Relaxed structures from a DFT study of atomic O adsorbed on Ru(0001) precovered with 7.5 O per nm²

They can include metastable forms and reference structures, such as a clean host or a free molecule. Learned potentials proposed many of the starting structures, and made any amorphous part.

A slab (O12Ru100), relaxed in rev-vdW-DF2 with the first 50 atoms held:
112
Lattice="13.5531 0 0 -6.7765 11.7373 0 0 0 22.5" pbc="T T F"
Ru 0 1.565 6
Ru 2.711 1.565 6
Ru 5.421 1.565 6
Ru 8.132 1.565 6
Ru 10.842 1.565 6
Ru -1.355 3.912 6
Ru 1.355 3.912 6
Ru 4.066 3.912 6
Ru 6.777 3.912 6
Ru 9.487 3.912 6
Ru -2.711 6.26 6
Ru 0 6.26 6
Ru 2.711 6.26 6
Ru 5.421 6.26 6
Ru 8.132 6.26 6
Ru -4.066 8.607 6
Ru -1.355 8.607 6
Ru 1.355 8.607 6
Ru 4.066 8.607 6
Ru 6.776 8.607 6
Ru -5.421 10.955 6
Ru -2.711 10.955 6
Ru 0 10.955 6
Ru 2.711 10.955 6
Ru 5.421 10.955 6
Ru 1.355 0.782 8.138
Ru 4.066 0.782 8.138
Ru 6.777 0.782 8.138
Ru 9.487 0.782 8.138
Ru 12.198 0.782 8.138
Ru 0 3.13 8.138
Ru 2.711 3.13 8.138
Ru 5.421 3.13 8.138
Ru 8.132 3.13 8.138
Ru 10.843 3.13 8.138
Ru -1.355 5.477 8.138
Ru 1.355 5.477 8.138
Ru 4.066 5.477 8.138
Ru 6.777 5.477 8.138
Ru 9.487 5.477 8.138
Ru -2.711 7.825 8.138
Ru 0 7.825 8.138
Ru 2.711 7.825 8.138
Ru 5.421 7.825 8.138
Ru 8.132 7.825 8.138
Ru -4.066 10.172 8.138
Ru -1.355 10.172 8.138
Ru 1.355 10.172 8.138
Ru 4.066 10.172 8.138
Ru 6.777 10.172 8.138
Ru -2.702 10.96 10.247
Ru 10.844 1.547 10.252
Ru -0.002 1.559 10.257
Ru 2.721 1.552 10.307
Ru 5.416 1.555 10.256
Ru 8.134 1.554 10.265
Ru -1.335 3.903 10.29
Ru 1.352 3.921 10.258
Ru 4.073 3.918 10.29
Ru 6.766 3.913 10.291
Ru 9.495 3.924 10.306
Ru 0.017 6.25 10.305
Ru -2.711 6.253 10.255
Ru 2.699 6.272 10.254
Ru 5.43 6.278 10.315
Ru 8.15 6.253 10.25
Ru -4.058 8.586 10.333
Ru -1.354 8.615 10.256
Ru 1.372 8.602 10.284
Ru 4.061 8.593 10.265
Ru 6.791 8.599 10.253
Ru -5.412 10.95 10.266
Ru -0.014 10.966 10.312
Ru 2.717 10.971 10.282
Ru 5.424 10.963 10.3
Ru 1.351 10.188 12.324
Ru 1.375 0.733 12.366
Ru 12.195 0.719 12.439
Ru 4.008 0.803 12.435
Ru 6.786 0.768 12.438
Ru 2.753 3.101 12.378
Ru 0.016 3.178 12.44
Ru 5.387 3.232 12.402
Ru 8.136 3.18 12.375
Ru 10.867 3.158 12.375
Ru -1.333 5.419 12.385
Ru 6.713 5.414 12.401
Ru 9.513 5.412 12.432
Ru 4.166 5.456 12.406
Ru -2.695 7.799 12.446
Ru 0.061 7.826 12.376
Ru 2.656 7.846 12.44
Ru 5.437 7.858 12.435
Ru 8.152 7.856 12.439
Ru -4.086 10.172 12.381
Ru -1.323 10.164 12.434
Ru 4.043 10.231 12.375
Ru 6.822 10.194 12.37
Ru 9.505 0.737 12.454
Ru 1.326 5.503 12.463
O 0.067 1.51 13.609
O 8.143 1.639 13.618
O 10.863 1.628 13.637
O 5.39 1.66 13.608
O 1.443 3.888 13.646
O 2.796 6.233 13.62
O 8.07 6.186 13.605
O -1.242 8.572 13.648
O 4.017 8.713 13.621
O -2.773 10.925 13.643
O -2.647 6.174 13.662
O 6.812 8.703 13.667

A slab (O12Ru100), relaxed in rev-vdW-DF2 with the first 50 atoms held:
112
Lattice="13.5531 0 0 -6.7765 11.7373 0 0 0 22.5" pbc="T T F"
Ru 0 1.565 6
Ru 2.711 1.565 6
Ru 5.421 1.565 6
Ru 8.132 1.565 6
Ru 10.842 1.565 6
Ru -1.355 3.912 6
Ru 1.355 3.912 6
Ru 4.066 3.912 6
Ru 6.777 3.912 6
Ru 9.487 3.912 6
Ru -2.711 6.26 6
Ru 0 6.26 6
Ru 2.711 6.26 6
Ru 5.421 6.26 6
Ru 8.132 6.26 6
Ru -4.066 8.607 6
Ru -1.355 8.607 6
Ru 1.355 8.607 6
Ru 4.066 8.607 6
Ru 6.776 8.607 6
Ru -5.421 10.955 6
Ru -2.711 10.955 6
Ru 0 10.955 6
Ru 2.711 10.955 6
Ru 5.421 10.955 6
Ru 1.355 0.782 8.138
Ru 4.066 0.782 8.138
Ru 6.777 0.782 8.138
Ru 9.487 0.782 8.138
Ru 12.198 0.782 8.138
Ru 0 3.13 8.138
Ru 2.711 3.13 8.138
Ru 5.421 3.13 8.138
Ru 8.132 3.13 8.138
Ru 10.843 3.13 8.138
Ru -1.355 5.477 8.138
Ru 1.355 5.477 8.138
Ru 4.066 5.477 8.138
Ru 6.777 5.477 8.138
Ru 9.487 5.477 8.138
Ru -2.711 7.825 8.138
Ru 0 7.825 8.138
Ru 2.711 7.825 8.138
Ru 5.421 7.825 8.138
Ru 8.132 7.825 8.138
Ru -4.066 10.172 8.138
Ru -1.355 10.172 8.138
Ru 1.355 10.172 8.138
Ru 4.066 10.172 8.138
Ru 6.777 10.172 8.138
Ru 9.481 3.906 10.249
Ru 5.417 1.549 10.279
Ru 0.02 1.56 10.295
Ru 2.707 1.574 10.255
Ru 8.149 1.579 10.276
Ru 10.834 1.566 10.284
Ru -1.355 3.904 10.291
Ru 1.373 3.92 10.251
Ru 4.053 3.896 10.299
Ru 6.789 3.908 10.277
Ru 8.127 6.246 10.287
Ru -2.709 6.277 10.3
Ru 0.016 6.26 10.259
Ru 2.698 6.251 10.3
Ru 5.435 6.268 10.259
Ru -4.058 8.6 10.255
Ru -1.344 8.596 10.253
Ru 1.346 8.598 10.303
Ru 4.081 8.614 10.263
Ru 6.768 8.599 10.299
Ru -2.72 10.947 10.314
Ru 5.41 10.948 10.281
Ru -5.419 10.958 10.259
Ru -0.008 10.955 10.286
Ru 2.72 10.954 10.265
Ru 12.191 0.838 12.331
Ru 4.15 0.739 12.399
Ru 6.691 0.733 12.4
Ru 1.325 0.755 12.422
Ru 9.507 0.772 12.429
Ru -0.073 3.068 12.4
Ru 5.388 3.11 12.364
Ru 10.94 3.113 12.4
Ru 2.752 3.157 12.44
Ru 4.016 5.442 12.38
Ru -1.382 5.478 12.373
Ru 6.773 5.514 12.44
Ru 9.526 5.49 12.373
Ru -2.761 7.805 12.426
Ru 0.058 7.837 12.44
Ru 2.66 7.792 12.387
Ru 8.111 7.763 12.384
Ru -4.101 10.148 12.44
Ru 1.313 10.143 12.374
Ru 4.111 10.18 12.442
Ru 6.713 10.169 12.379
Ru -1.347 10.261 12.393
Ru 8.142 3.13 12.473
Ru 1.399 5.494 12.465
Ru 5.463 7.843 12.45
O 2.809 1.525 13.603
O 8.066 1.481 13.618
O 1.276 3.844 13.619
O 6.687 3.908 13.625
O 9.652 3.971 13.633
O -0.064 6.225 13.64
O 5.346 6.237 13.638
O 4.018 8.569 13.623
O -1.343 8.701 13.589
O 2.674 10.906 13.614
O -4.146 8.525 13.669
O -5.54 10.923 13.655

A slab (O12Ru100), relaxed in rev-vdW-DF2 with the first 50 atoms held:
112
Lattice="13.5531 0 0 -6.7765 11.7373 0 0 0 22.5" pbc="T T F"
Ru 0 1.565 6
Ru 2.711 1.565 6
Ru 5.421 1.565 6
Ru 8.132 1.565 6
Ru 10.842 1.565 6
Ru -1.355 3.912 6
Ru 1.355 3.912 6
Ru 4.066 3.912 6
Ru 6.777 3.912 6
Ru 9.487 3.912 6
Ru -2.711 6.26 6
Ru 0 6.26 6
Ru 2.711 6.26 6
Ru 5.421 6.26 6
Ru 8.132 6.26 6
Ru -4.066 8.607 6
Ru -1.355 8.607 6
Ru 1.355 8.607 6
Ru 4.066 8.607 6
Ru 6.776 8.607 6
Ru -5.421 10.955 6
Ru -2.711 10.955 6
Ru 0 10.955 6
Ru 2.711 10.955 6
Ru 5.421 10.955 6
Ru 1.355 0.782 8.138
Ru 4.066 0.782 8.138
Ru 6.777 0.782 8.138
Ru 9.487 0.782 8.138
Ru 12.198 0.782 8.138
Ru 0 3.13 8.138
Ru 2.711 3.13 8.138
Ru 5.421 3.13 8.138
Ru 8.132 3.13 8.138
Ru 10.843 3.13 8.138
Ru -1.355 5.477 8.138
Ru 1.355 5.477 8.138
Ru 4.066 5.477 8.138
Ru 6.777 5.477 8.138
Ru 9.487 5.477 8.138
Ru -2.711 7.825 8.138
Ru 0 7.825 8.138
Ru 2.711 7.825 8.138
Ru 5.421 7.825 8.138
Ru 8.132 7.825 8.138
Ru -4.066 10.172 8.138
Ru -1.355 10.172 8.138
Ru 1.355 10.172 8.138
Ru 4.066 10.172 8.138
Ru 6.777 10.172 8.138
Ru 2.7 1.566 10.243
Ru 0.017 1.549 10.306
Ru 5.416 1.549 10.29
Ru 8.147 1.567 10.271
Ru 10.835 1.563 10.264
Ru -1.362 3.919 10.26
Ru 1.372 3.917 10.293
Ru 4.06 3.906 10.294
Ru 6.788 3.92 10.267
Ru 9.492 3.897 10.31
Ru 8.125 6.245 10.283
Ru -2.691 6.267 10.319
Ru 0.001 6.265 10.254
Ru 2.718 6.256 10.289
Ru 5.446 6.264 10.259
Ru -4.054 8.601 10.259
Ru -1.346 8.599 10.251
Ru 1.34 8.597 10.301
Ru 4.085 8.605 10.255
Ru 6.77 8.598 10.301
Ru -2.721 10.948 10.318
Ru 5.412 10.943 10.282
Ru -5.416 10.967 10.259
Ru -0.01 10.955 10.28
Ru 2.715 10.963 10.275
Ru 9.503 5.466 12.341
Ru 6.688 0.733 12.404
Ru 1.299 0.799 12.439
Ru 4.148 0.751 12.4
Ru 12.218 0.754 12.374
Ru 0.04 3.103 12.372
Ru 5.404 3.114 12.364
Ru 8.151 3.141 12.438
Ru 2.714 3.216 12.398
Ru 3.99 5.421 12.401
Ru -1.37 5.474 12.442
Ru 1.457 5.455 12.399
Ru 6.824 5.509 12.45
Ru -2.727 7.802 12.43
Ru 2.672 7.807 12.375
Ru 8.112 7.771 12.376
Ru 0.053 7.853 12.426
Ru 1.315 10.144 12.363
Ru 4.11 10.139 12.434
Ru -4.091 10.153 12.44
Ru 6.728 10.188 12.382
Ru -1.346 10.26 12.406
Ru 9.49 0.786 12.469
Ru 10.84 3.146 12.451
Ru 5.472 7.845 12.453
O 8.021 1.536 13.627
O 2.791 1.619 13.572
O -1.278 3.882 13.641
O 6.735 3.901 13.621
O 0.095 6.24 13.613
O 5.364 6.218 13.609
O 4.024 8.549 13.637
O -1.336 8.699 13.615
O 2.655 10.866 13.607
O 10.946 1.544 13.66
O -4.139 8.515 13.656
O -5.509 10.947 13.655

A slab (O12Ru100), relaxed in rev-vdW-DF2 with the first 50 atoms held:
112
Lattice="13.5531 0 0 -6.7765 11.7373 0 0 0 22.5" pbc="T T F"
Ru 0 1.565 6
Ru 2.711 1.565 6
Ru 5.421 1.565 6
Ru 8.132 1.565 6
Ru 10.842 1.565 6
Ru -1.355 3.912 6
Ru 1.355 3.912 6
Ru 4.066 3.912 6
Ru 6.777 3.912 6
Ru 9.487 3.912 6
Ru -2.711 6.26 6
Ru 0 6.26 6
Ru 2.711 6.26 6
Ru 5.421 6.26 6
Ru 8.132 6.26 6
Ru -4.066 8.607 6
Ru -1.355 8.607 6
Ru 1.355 8.607 6
Ru 4.066 8.607 6
Ru 6.776 8.607 6
Ru -5.421 10.955 6
Ru -2.711 10.955 6
Ru 0 10.955 6
Ru 2.711 10.955 6
Ru 5.421 10.955 6
Ru 1.355 0.782 8.138
Ru 4.066 0.782 8.138
Ru 6.777 0.782 8.138
Ru 9.487 0.782 8.138
Ru 12.198 0.782 8.138
Ru 0 3.13 8.138
Ru 2.711 3.13 8.138
Ru 5.421 3.13 8.138
Ru 8.132 3.13 8.138
Ru 10.843 3.13 8.138
Ru -1.355 5.477 8.138
Ru 1.355 5.477 8.138
Ru 4.066 5.477 8.138
Ru 6.777 5.477 8.138
Ru 9.487 5.477 8.138
Ru -2.711 7.825 8.138
Ru 0 7.825 8.138
Ru 2.711 7.825 8.138
Ru 5.421 7.825 8.138
Ru 8.132 7.825 8.138
Ru -4.066 10.172 8.138
Ru -1.355 10.172 8.138
Ru 1.355 10.172 8.138
Ru 4.066 10.172 8.138
Ru 6.777 10.172 8.138
Ru 5.421 1.547 10.247
Ru 1.368 3.918 10.25
Ru 9.486 3.916 10.233
Ru 5.429 6.265 10.245
Ru 0.016 1.562 10.294
Ru 2.709 1.563 10.265
Ru 8.142 1.568 10.271
Ru 10.832 1.568 10.287
Ru -1.357 3.907 10.29
Ru 4.055 3.899 10.294
Ru 6.79 3.908 10.3
Ru 2.705 6.246 10.305
Ru 8.133 6.247 10.273
Ru -2.713 6.276 10.304
Ru 0.017 6.264 10.259
Ru -4.057 8.604 10.251
Ru -1.343 8.6 10.257
Ru 1.348 8.598 10.306
Ru 4.083 8.61 10.263
Ru 6.764 8.6 10.303
Ru 5.409 10.945 10.282
Ru -5.421 10.953 10.255
Ru -2.72 10.952 10.326
Ru -0.002 10.967 10.295
Ru 2.721 10.951 10.261
Ru 12.185 0.841 12.333
Ru 4.095 0.745 12.444
Ru 1.312 0.753 12.411
Ru 6.733 0.762 12.437
Ru 9.524 0.76 12.421
Ru -0.08 3.071 12.403
Ru 5.421 3.131 12.368
Ru 10.939 3.114 12.397
Ru 2.698 3.169 12.434
Ru 8.142 3.18 12.43
Ru 4.05 5.405 12.38
Ru 6.786 5.449 12.367
Ru -1.378 5.487 12.369
Ru 9.5 5.497 12.375
Ru -2.752 7.811 12.428
Ru 2.666 7.782 12.391
Ru 8.118 7.775 12.372
Ru 0.056 7.854 12.445
Ru -4.098 10.171 12.445
Ru -1.339 10.221 12.387
Ru 1.317 10.162 12.376
Ru 4.109 10.168 12.45
Ru 6.708 10.164 12.384
Ru 1.4 5.5 12.464
Ru 5.472 7.83 12.452
O 2.697 1.556 13.617
O 8.147 1.575 13.613
O 1.254 3.871 13.634
O 9.615 3.967 13.617
O -0.056 6.244 13.635
O 5.433 6.153 13.62
O 4.021 8.54 13.629
O -1.342 8.694 13.618
O 2.669 10.898 13.632
O 5.419 1.637 13.68
O -4.145 8.538 13.659
O -5.553 10.92 13.658

A slab (O13Ru100), relaxed in rev-vdW-DF2 with the first 50 atoms held:
113
Lattice="13.5531 0 0 -6.7765 11.7373 0 0 0 20" pbc="T T F"
Ru 0 1.565 6
Ru 2.711 1.565 6
Ru 5.421 1.565 6
Ru 8.132 1.565 6
Ru 10.842 1.565 6
Ru -1.355 3.912 6
Ru 1.355 3.912 6
Ru 4.066 3.912 6
Ru 6.777 3.912 6
Ru 9.487 3.912 6
Ru -2.711 6.26 6
Ru 0 6.26 6
Ru 2.711 6.26 6
Ru 5.421 6.26 6
Ru 8.132 6.26 6
Ru -4.066 8.607 6
Ru -1.355 8.607 6
Ru 1.355 8.607 6
Ru 4.066 8.607 6
Ru 6.776 8.607 6
Ru -5.421 10.955 6
Ru -2.711 10.955 6
Ru 0 10.955 6
Ru 2.711 10.955 6
Ru 5.421 10.955 6
Ru 1.355 0.782 8.138
Ru 4.066 0.782 8.138
Ru 6.777 0.782 8.138
Ru 9.487 0.782 8.138
Ru 12.198 0.782 8.138
Ru 0 3.13 8.138
Ru 2.711 3.13 8.138
Ru 5.421 3.13 8.138
Ru 8.132 3.13 8.138
Ru 10.843 3.13 8.138
Ru -1.355 5.477 8.138
Ru 1.355 5.477 8.138
Ru 4.066 5.477 8.138
Ru 6.777 5.477 8.138
Ru 9.487 5.477 8.138
Ru -2.711 7.825 8.138
Ru 0 7.825 8.138
Ru 2.711 7.825 8.138
Ru 5.421 7.825 8.138
Ru 8.132 7.825 8.138
Ru -4.066 10.172 8.138
Ru -1.355 10.172 8.138
Ru 1.355 10.172 8.138
Ru 4.066 10.172 8.138
Ru 6.777 10.172 8.138
Ru 10.852 1.578 10.242
Ru 4.081 8.601 10.244
Ru 6.769 8.604 10.245
Ru -0.001 1.567 10.267
Ru 2.709 1.575 10.304
Ru 5.426 1.58 10.304
Ru 8.153 1.572 10.324
Ru -1.361 3.929 10.328
Ru 1.367 3.911 10.253
Ru 4.069 3.894 10.255
Ru 6.776 3.895 10.254
Ru 9.492 3.912 10.259
Ru 2.697 6.246 10.291
Ru -2.711 6.262 10.251
Ru 0.01 6.257 10.251
Ru 5.425 6.272 10.299
Ru 8.151 6.255 10.293
Ru -4.068 8.619 10.29
Ru -1.353 8.625 10.297
Ru 1.364 8.618 10.287
Ru -2.707 10.945 10.261
Ru 0.001 10.944 10.258
Ru 5.425 10.936 10.326
Ru -5.423 10.954 10.256
Ru 2.709 10.955 10.265
Ru 1.319 0.814 12.371
Ru 6.796 0.845 12.395
Ru 9.52 0.799 12.426
Ru 12.236 0.791 12.375
Ru 4.064 0.851 12.392
Ru -0.017 3.109 12.374
Ru 2.715 3.075 12.444
Ru 8.111 3.105 12.443
Ru 10.897 3.129 12.433
Ru 1.346 5.537 12.429
Ru 4.052 5.511 12.372
Ru 6.789 5.514 12.371
Ru 9.493 5.538 12.425
Ru 2.712 7.785 12.37
Ru 5.426 7.755 12.44
Ru 8.141 7.793 12.373
Ru -2.746 7.883 12.384
Ru 0.038 7.88 12.381
Ru -4.03 10.162 12.446
Ru 1.32 10.155 12.435
Ru 4.07 10.152 12.43
Ru 6.759 10.201 12.44
Ru 5.427 3.081 12.46
Ru -1.368 5.513 12.45
Ru -1.354 10.136 12.456
O 1.291 3.871 13.616
O 9.502 3.923 13.625
O 4.058 3.983 13.628
O 6.77 3.998 13.645
O 6.839 8.552 13.637
O 2.701 10.947 13.642
O -5.423 11.039 13.634
O -2.693 11.041 13.64
O -0.01 11.034 13.644
O 10.959 1.542 13.67
O -2.739 6.385 13.673
O 0.019 6.378 13.662
O 4.02 8.518 13.651

A slab (O13Ru100), relaxed in rev-vdW-DF2 with the first 50 atoms held:
113
Lattice="13.5531 0 0 -6.7765 11.7373 0 0 0 20" pbc="T T F"
Ru 0 1.565 6
Ru 2.711 1.565 6
Ru 5.421 1.565 6
Ru 8.132 1.565 6
Ru 10.842 1.565 6
Ru -1.355 3.912 6
Ru 1.355 3.912 6
Ru 4.066 3.912 6
Ru 6.777 3.912 6
Ru 9.487 3.912 6
Ru -2.711 6.26 6
Ru 0 6.26 6
Ru 2.711 6.26 6
Ru 5.421 6.26 6
Ru 8.132 6.26 6
Ru -4.066 8.607 6
Ru -1.355 8.607 6
Ru 1.355 8.607 6
Ru 4.066 8.607 6
Ru 6.776 8.607 6
Ru -5.421 10.955 6
Ru -2.711 10.955 6
Ru 0 10.955 6
Ru 2.711 10.955 6
Ru 5.421 10.955 6
Ru 1.355 0.782 8.138
Ru 4.066 0.782 8.138
Ru 6.777 0.782 8.138
Ru 9.487 0.782 8.138
Ru 12.198 0.782 8.138
Ru 0 3.13 8.138
Ru 2.711 3.13 8.138
Ru 5.421 3.13 8.138
Ru 8.132 3.13 8.138
Ru 10.843 3.13 8.138
Ru -1.355 5.477 8.138
Ru 1.355 5.477 8.138
Ru 4.066 5.477 8.138
Ru 6.777 5.477 8.138
Ru 9.487 5.477 8.138
Ru -2.711 7.825 8.138
Ru 0 7.825 8.138
Ru 2.711 7.825 8.138
Ru 5.421 7.825 8.138
Ru 8.132 7.825 8.138
Ru -4.066 10.172 8.138
Ru -1.355 10.172 8.138
Ru 1.355 10.172 8.138
Ru 4.066 10.172 8.138
Ru 6.777 10.172 8.138
Ru -1.33 8.62 10.242
Ru 6.761 8.61 10.248
Ru 0.009 1.556 10.255
Ru 2.72 1.554 10.252
Ru 5.414 1.556 10.301
Ru 8.143 1.571 10.263
Ru 10.837 1.56 10.299
Ru -1.359 3.913 10.258
Ru 1.347 3.903 10.312
Ru 4.056 3.913 10.284
Ru 6.79 3.911 10.264
Ru 9.477 3.899 10.27
Ru 2.705 6.247 10.277
Ru -2.687 6.256 10.286
Ru -0.002 6.272 10.254
Ru 5.436 6.279 10.279
Ru 8.117 6.26 10.275
Ru -4.062 8.603 10.291
Ru 1.345 8.589 10.299
Ru 4.073 8.598 10.276
Ru 5.42 10.944 10.286
Ru -5.423 10.969 10.295
Ru -2.693 10.952 10.259
Ru -0.014 10.951 10.301
Ru 2.723 10.963 10.261
Ru 12.171 0.72 12.386
Ru 1.304 0.755 12.426
Ru 4.126 0.792 12.436
Ru 6.727 0.754 12.389
Ru 9.531 0.805 12.447
Ru -0.037 3.105 12.44
Ru 5.379 3.098 12.371
Ru 8.173 3.148 12.439
Ru 10.785 3.142 12.377
Ru 2.717 3.218 12.391
Ru -1.362 5.434 12.415
Ru 1.44 5.436 12.397
Ru 3.978 5.43 12.397
Ru 6.771 5.454 12.425
Ru 9.482 5.567 12.363
Ru -2.788 7.757 12.444
Ru 2.671 7.8 12.368
Ru 0.029 7.852 12.435
Ru 1.305 10.139 12.383
Ru -4.092 10.196 12.377
Ru 4.062 10.213 12.438
Ru 6.819 10.166 12.372
Ru 5.437 7.826 12.478
Ru 8.227 7.801 12.45
Ru -1.317 10.183 12.463
O 8.09 1.533 13.617
O 2.723 1.66 13.586
O 6.733 3.861 13.617
O 0.101 6.221 13.605
O 5.346 6.173 13.622
O -1.385 8.57 13.642
O 3.972 8.604 13.617
O -2.773 10.928 13.646
O 2.634 10.935 13.634
O -0.076 1.483 13.663
O -1.463 3.88 13.665
O 6.889 8.687 13.662
O 9.484 6.965 13.816

A slab (O13Ru100), relaxed in rev-vdW-DF2 with the first 50 atoms held:
113
Lattice="13.5531 0 0 -6.7765 11.7373 0 0 0 20" pbc="T T F"
Ru 0 1.565 6
Ru 2.711 1.565 6
Ru 5.421 1.565 6
Ru 8.132 1.565 6
Ru 10.842 1.565 6
Ru -1.355 3.912 6
Ru 1.355 3.912 6
Ru 4.066 3.912 6
Ru 6.777 3.912 6
Ru 9.487 3.912 6
Ru -2.711 6.26 6
Ru 0 6.26 6
Ru 2.711 6.26 6
Ru 5.421 6.26 6
Ru 8.132 6.26 6
Ru -4.066 8.607 6
Ru -1.355 8.607 6
Ru 1.355 8.607 6
Ru 4.066 8.607 6
Ru 6.776 8.607 6
Ru -5.421 10.955 6
Ru -2.711 10.955 6
Ru 0 10.955 6
Ru 2.711 10.955 6
Ru 5.421 10.955 6
Ru 1.355 0.782 8.138
Ru 4.066 0.782 8.138
Ru 6.777 0.782 8.138
Ru 9.487 0.782 8.138
Ru 12.198 0.782 8.138
Ru 0 3.13 8.138
Ru 2.711 3.13 8.138
Ru 5.421 3.13 8.138
Ru 8.132 3.13 8.138
Ru 10.843 3.13 8.138
Ru -1.355 5.477 8.138
Ru 1.355 5.477 8.138
Ru 4.066 5.477 8.138
Ru 6.777 5.477 8.138
Ru 9.487 5.477 8.138
Ru -2.711 7.825 8.138
Ru 0 7.825 8.138
Ru 2.711 7.825 8.138
Ru 5.421 7.825 8.138
Ru 8.132 7.825 8.138
Ru -4.066 10.172 8.138
Ru -1.355 10.172 8.138
Ru 1.355 10.172 8.138
Ru 4.066 10.172 8.138
Ru 6.777 10.172 8.138
Ru -4.066 8.616 10.245
Ru 4.059 8.593 10.242
Ru -5.409 10.945 10.244
Ru -0.005 1.552 10.287
Ru 2.716 1.584 10.291
Ru 5.438 1.571 10.255
Ru 8.121 1.554 10.304
Ru 10.852 1.57 10.258
Ru -1.37 3.902 10.297
Ru 1.362 3.905 10.251
Ru 4.073 3.903 10.253
Ru 6.767 3.909 10.304
Ru 9.497 3.914 10.261
Ru -2.722 6.256 10.29
Ru -0.002 6.259 10.251
Ru 2.693 6.257 10.328
Ru 5.419 6.26 10.267
Ru 8.132 6.262 10.256
Ru -1.341 8.593 10.293
Ru 1.358 8.603 10.259
Ru 6.794 8.614 10.326
Ru -2.719 10.946 10.299
Ru 2.715 10.933 10.324
Ru 0.015 10.964 10.254
Ru 5.42 10.956 10.265
Ru 9.443 0.734 12.395
Ru 1.39 0.801 12.37
Ru 4.03 0.778 12.372
Ru 12.195 0.821 12.435
Ru -0.029 3.07 12.381
Ru 2.654 3.108 12.429
Ru 8.072 3.097 12.392
Ru 5.471 3.154 12.444
Ru -1.423 5.479 12.384
Ru 4.075 5.503 12.374
Ru 6.73 5.493 12.371
Ru 9.514 5.451 12.446
Ru -2.679 7.833 12.373
Ru -0.05 7.789 12.425
Ru 2.738 7.778 12.433
Ru 5.433 7.788 12.375
Ru 8.098 7.826 12.44
Ru -1.381 10.144 12.371
Ru 4.068 10.136 12.426
Ru -4.003 10.203 12.44
Ru 1.366 10.202 12.443
Ru 6.796 10.179 12.43
Ru 6.822 0.802 12.46
Ru 10.874 3.147 12.456
Ru 1.318 5.471 12.45
O 5.356 1.537 13.628
O 10.769 1.534 13.644
O 9.421 3.853 13.64
O 4.069 3.989 13.616
O 8.058 6.22 13.634
O -3.987 8.581 13.637
O 1.353 8.589 13.625
O -0.077 10.918 13.645
O 5.423 10.967 13.642
O 1.263 3.836 13.662
O -0.123 6.221 13.673
O 4.143 8.518 13.67
O -5.367 11.039 13.651

A slab (O13Ru100), relaxed in rev-vdW-DF2 with the first 50 atoms held:
113
Lattice="13.5531 0 0 -6.7765 11.7373 0 0 0 20" pbc="T T F"
Ru 0 1.565 6
Ru 2.711 1.565 6
Ru 5.421 1.565 6
Ru 8.132 1.565 6
Ru 10.842 1.565 6
Ru -1.355 3.912 6
Ru 1.355 3.912 6
Ru 4.066 3.912 6
Ru 6.777 3.912 6
Ru 9.487 3.912 6
Ru -2.711 6.26 6
Ru 0 6.26 6
Ru 2.711 6.26 6
Ru 5.421 6.26 6
Ru 8.132 6.26 6
Ru -4.066 8.607 6
Ru -1.355 8.607 6
Ru 1.355 8.607 6
Ru 4.066 8.607 6
Ru 6.776 8.607 6
Ru -5.421 10.955 6
Ru -2.711 10.955 6
Ru 0 10.955 6
Ru 2.711 10.955 6
Ru 5.421 10.955 6
Ru 1.355 0.782 8.138
Ru 4.066 0.782 8.138
Ru 6.777 0.782 8.138
Ru 9.487 0.782 8.138
Ru 12.198 0.782 8.138
Ru 0 3.13 8.138
Ru 2.711 3.13 8.138
Ru 5.421 3.13 8.138
Ru 8.132 3.13 8.138
Ru 10.843 3.13 8.138
Ru -1.355 5.477 8.138
Ru 1.355 5.477 8.138
Ru 4.066 5.477 8.138
Ru 6.777 5.477 8.138
Ru 9.487 5.477 8.138
Ru -2.711 7.825 8.138
Ru 0 7.825 8.138
Ru 2.711 7.825 8.138
Ru 5.421 7.825 8.138
Ru 8.132 7.825 8.138
Ru -4.066 10.172 8.138
Ru -1.355 10.172 8.138
Ru 1.355 10.172 8.138
Ru 4.066 10.172 8.138
Ru 6.777 10.172 8.138
Ru 2.702 1.561 10.249
Ru 6.786 3.921 10.247
Ru 0.009 10.944 10.249
Ru 8.133 1.549 10.326
Ru 0.017 1.561 10.301
Ru 5.423 1.562 10.264
Ru 10.83 1.567 10.253
Ru -1.354 3.919 10.269
Ru 1.364 3.929 10.285
Ru 4.082 3.918 10.325
Ru 9.5 3.893 10.286
Ru 2.72 6.244 10.254
Ru 5.436 6.25 10.254
Ru 8.123 6.247 10.3
Ru -2.699 6.257 10.269
Ru -0.003 6.252 10.269
Ru -4.053 8.619 10.253
Ru -1.372 8.603 10.286
Ru 1.356 8.621 10.301
Ru 4.08 8.604 10.287
Ru 6.777 8.616 10.287
Ru 2.701 10.947 10.254
Ru 5.418 10.945 10.287
Ru -5.417 10.968 10.254
Ru -2.719 10.961 10.324
Ru 1.308 0.836 12.429
Ru 4.055 0.798 12.434
Ru 6.769 0.76 12.433
Ru 9.475 0.802 12.447
Ru 12.235 0.763 12.372
Ru 0.04 3.125 12.368
Ru 5.446 3.133 12.432
Ru 8.185 3.126 12.391
Ru 10.806 3.093 12.448
Ru 2.69 3.172 12.389
Ru 9.466 5.447 12.366
Ru 1.407 5.459 12.447
Ru 4.058 5.452 12.446
Ru 6.851 5.489 12.428
Ru 8.1 7.803 12.373
Ru -2.721 7.873 12.448
Ru -0.013 7.856 12.366
Ru 2.712 7.865 12.376
Ru 5.467 7.917 12.396
Ru -1.378 10.13 12.391
Ru 1.338 10.102 12.427
Ru 4.131 10.086 12.396
Ru -4.036 10.172 12.447
Ru 6.676 10.161 12.395
Ru -1.351 5.476 12.468
O -1.292 3.829 13.63
O -2.809 6.245 13.629
O 5.472 6.344 13.6
O 0.045 6.352 13.629
O -5.517 10.949 13.597
O 2.768 10.868 13.599
O 10.909 1.497 13.657
O 5.424 1.564 13.674
O 2.67 1.658 13.655
O 6.886 3.9 13.657
O 2.739 6.345 13.654
O -4.152 8.583 13.657
O -0.056 10.866 13.656
